Relaxed point defects in PtBi (P63/mmc)

Each is one defect in a periodic cell, named by the atoms that it adds and removes. Nearby atoms may have rearranged, and its site needn't be the most stable one. Unless it was free, the lattice is the bulk crystal's, which may come from another functional.

One Pt vacancy (Bi24Pt23), relaxed in r2SCAN:
47
Lattice="8.761 0 -5.5388 -4.3805 7.5873 -5.5388 4.3805 7.5873 5.5388" pbc="T T T"
Pt 4.381 7.587 -8.311
Bi 4.399 5.056 -6.899
Bi 2.179 8.837 -6.899
Bi 6.563 8.869 -6.899
Pt 2.19 3.794 -5.539
Pt 6.621 3.764 -5.529
Pt -0.051 7.558 -5.529
Pt 4.381 7.587 -5.502
Pt 6.571 11.439 -5.529
Bi 2.169 6.315 -4.16
Bi 6.588 6.308 -4.16
Bi 4.384 10.139 -4.16
Bi 4.402 2.526 -4.14
Bi 8.782 2.465 -4.121
Bi -2.256 6.336 -4.121
Bi -0.014 10.1 -4.14
Bi 8.753 10.137 -4.14
Bi 6.615 13.96 -4.121
Pt 4.381 0 -2.769
Pt 2.22 3.75 -2.775
Pt -2.19 3.794 -2.769
Pt 6.624 3.798 -2.764
Pt -0.023 7.539 -2.764
Pt 4.381 7.587 -2.769
Pt 8.784 7.635 -2.775
Pt 2.137 11.377 -2.775
Pt 6.541 11.425 -2.764
Bi 2.146 1.214 -1.418
Bi 0.008 5.038 -1.399
Bi 4.377 5.036 -1.379
Bi 8.775 5.075 -1.399
Bi 11.017 8.838 -1.418
Bi 2.173 8.866 -1.379
Bi 6.592 8.86 -1.379
Bi 4.359 12.649 -1.399
Bi -0.021 12.709 -1.418
Pt 2.19 3.735 -0.01
Pt 6.571 3.794 0
Pt 0 7.587 0
Pt 4.381 7.587 -0.037
Pt 8.812 7.616 -0.01
Pt 2.14 11.41 -0.01
Bi 2.198 6.306 1.361
Bi 6.582 6.338 1.361
Bi 4.362 10.118 1.361
Pt 2.19 3.794 2.769
Pt 4.381 7.587 2.772

One Bi vacancy (Bi23Pt24), relaxed in r2SCAN:
47
Lattice="8.761 0 -5.5388 -4.3805 7.5873 -5.5388 4.3805 7.5873 5.5388" pbc="T T T"
Pt 6.576 3.793 -8.29
Pt 4.37 7.535 -8.343
Bi 2.242 8.885 -7.056
Bi 6.516 8.88 -7.056
Bi 4.385 5.061 -6.923
Pt 0.076 7.606 -5.555
Pt 4.382 7.593 -5.557
Pt 8.706 7.644 -5.555
Pt 6.565 11.38 -5.557
Pt 6.52 3.811 -5.504
Pt 8.772 15.122 -5.504
Bi 4.368 2.498 -4.154
Bi -2.157 6.328 -4.154
Bi 2.207 6.313 -4.154
Bi 6.592 6.349 -4.154
Bi 0.012 10.085 -4.154
Bi 4.381 10.116 -4.185
Bi 8.761 10.136 -4.154
Bi 6.537 13.915 -4.154
Pt 2.187 3.789 -2.751
Pt 6.531 3.829 -2.804
Pt 0.022 7.512 -2.754
Pt 4.397 7.597 -2.775
Pt 8.816 7.644 -2.754
Pt 2.19 11.361 -2.775
Pt 6.554 11.391 -2.775
Bi 8.764 4.997 -1.517
Bi 4.381 5.053 -1.385
Bi 2.189 8.851 -1.385
Bi 6.572 8.851 -1.385
Bi -0.005 12.648 -1.385
Bi 4.381 12.647 -1.385
Bi 2.139 1.298 -1.253
Bi -0.003 4.997 -1.253
Bi 11.006 8.88 -1.253
Pt 2.23 3.829 0.035
Pt 6.574 3.789 -0.018
Pt 8.74 7.512 -0.016
Pt 4.364 7.597 0.006
Pt 2.207 11.391 0.006
Pt 6.571 11.361 0.006
Bi 2.169 6.349 1.385
Bi 6.554 6.313 1.385
Bi 4.381 10.116 1.415
Pt 2.241 3.811 2.735
Pt 4.379 7.593 2.787
Pt 8.685 7.606 2.785
